Relaxed point defects in AlInAs2 (Pca21)

Each is one defect in a periodic cell, named by the atoms that it adds and removes. Nearby atoms may have rearranged, and its site needn't be the most stable one. Unless it was free, the lattice is the bulk crystal's, which may come from another functional.

As in place of one In atom (Al32As65In31, charge +2), relaxed in r2SCAN:
128
Lattice="0 8.3221 -13.6181 0 8.3221 13.6181 14.3653 8.3221 0" pbc="T T T"
As 2.909 9.48 -11.127
As 6.653 11.542 -11.107
As 13.708 15.509 -11.142
As 10.258 13.434 -10.975
In 9.004 15.62 -10.191
In 12.583 17.702 -10.194
As 8.888 11.341 -7.825
As 5.346 13.611 -7.799
As 12.512 13.641 -7.767
As 1.738 11.339 -7.744
As 1.882 7.393 -7.556
As 5.473 9.264 -7.587
As 9.066 15.714 -7.564
As 12.65 17.588 -7.554
In 11.369 11.448 -6.852
In 0.604 5.199 -6.818
Al 4.22 7.274 -6.796
Al 0.623 9.365 -6.795
Al 7.81 9.367 -6.829
In 4.192 11.447 -6.814
In 7.793 13.527 -6.829
Al 11.405 15.608 -6.804
As 7.854 9.486 -4.359
As 4.279 7.161 -4.302
As 0.674 9.48 -4.328
As 4.268 15.497 -4.336
As 11.457 15.491 -4.34
As 7.871 17.777 -4.349
As 0.537 5.091 -4.178
As 4.126 11.571 -4.169
As 11.303 11.564 -4.202
As 0.529 13.409 -4.16
As 7.716 13.403 -4.188
As 11.282 19.881 -4.105
Al 1.788 3.126 -3.416
In 1.79 7.275 -3.408
In 5.394 9.382 -3.415
In 12.566 9.385 -3.411
Al 8.99 11.449 -3.416
Al 1.8 11.451 -3.393
Al 5.401 13.528 -3.406
Al 12.576 13.514 -3.413
In 8.992 15.573 -3.423
In 12.57 17.685 -3.401
As 1.845 3.013 -0.963
As 9.043 11.336 -0.964
As 12.638 13.633 -0.96
As 5.441 13.673 -0.951
As 5.495 5.227 -0.898
As 1.865 11.329 -0.942
As 8.937 19.679 -0.905
As 12.633 21.957 -0.938
As 1.729 7.386 -0.766
As 8.917 7.416 -0.791
As 5.311 9.222 -0.776
As 12.502 9.264 -0.773
As 1.765 15.734 -0.766
As 8.922 15.69 -0.783
As 12.47 17.601 -0.764
As 5.386 17.667 -0.754
In 2.947 5.172 0.03
Al 6.629 7.298 0.044
Al 2.977 9.357 0.014
Al 10.173 9.382 0.007
In 6.597 11.448 0
In 13.754 11.449 0.009
In 2.986 13.521 0.007
In 10.196 13.503 0.002
Al 6.631 15.596 0.04
Al 13.737 15.605 0.011
Al 10.135 17.638 0.039
Al 2.966 17.74 0.04
As 6.59 19.768 -0.022
In 13.771 19.769 0.007
In 10.179 21.913 0.027
Al 13.768 23.951 0.011
As 6.537 7.197 2.486
As 2.922 9.477 2.475
As 10.119 9.479 2.472
As 6.536 15.477 2.485
As 13.699 15.486 2.477
As 10.123 17.768 2.482
As 6.658 11.561 2.636
As 13.839 11.564 2.644
As 3.061 13.41 2.639
As 10.254 13.403 2.637
As 13.839 19.884 2.639
As 3.045 5.096 2.651
Al 9.031 19.766 3.342
Al 1.787 3.132 3.431
Al 5.367 5.244 3.354
In 1.791 7.294 3.422
In 5.383 9.392 3.41
Al 1.796 11.449 3.41
Al 8.986 11.445 3.404
Al 5.38 13.51 3.406
Al 12.572 13.517 3.424
In 1.8 15.586 3.426
In 9.002 15.577 3.429
In 5.367 17.639 3.389
In 12.604 17.688 3.412
Al 12.593 21.853 3.405
As 1.736 11.335 5.858
As 8.926 11.333 5.855
As 5.332 13.634 5.855
As 12.506 13.626 5.879
As 5.475 9.252 6.042
As 12.649 17.576 6.043
As 1.877 7.387 6.056
As 9.063 15.712 6.054
In 0.598 5.203 6.816
Al 4.222 7.277 6.792
Al 0.622 9.366 6.813
Al 7.81 9.366 6.795
In 4.194 11.442 6.778
In 11.365 11.445 6.839
In 7.788 13.518 6.778
Al 11.401 15.604 6.817
As 0.672 9.474 9.28
As 11.457 15.5 9.282
As 4.112 11.563 9.429
As 7.726 13.431 9.428
In 5.403 9.398 10.146
In 1.788 7.28 10.21
Al 8.926 11.452 10.184
Al 5.418 13.477 10.185
Al 12.568 13.531 10.229
In 8.99 15.622 10.186
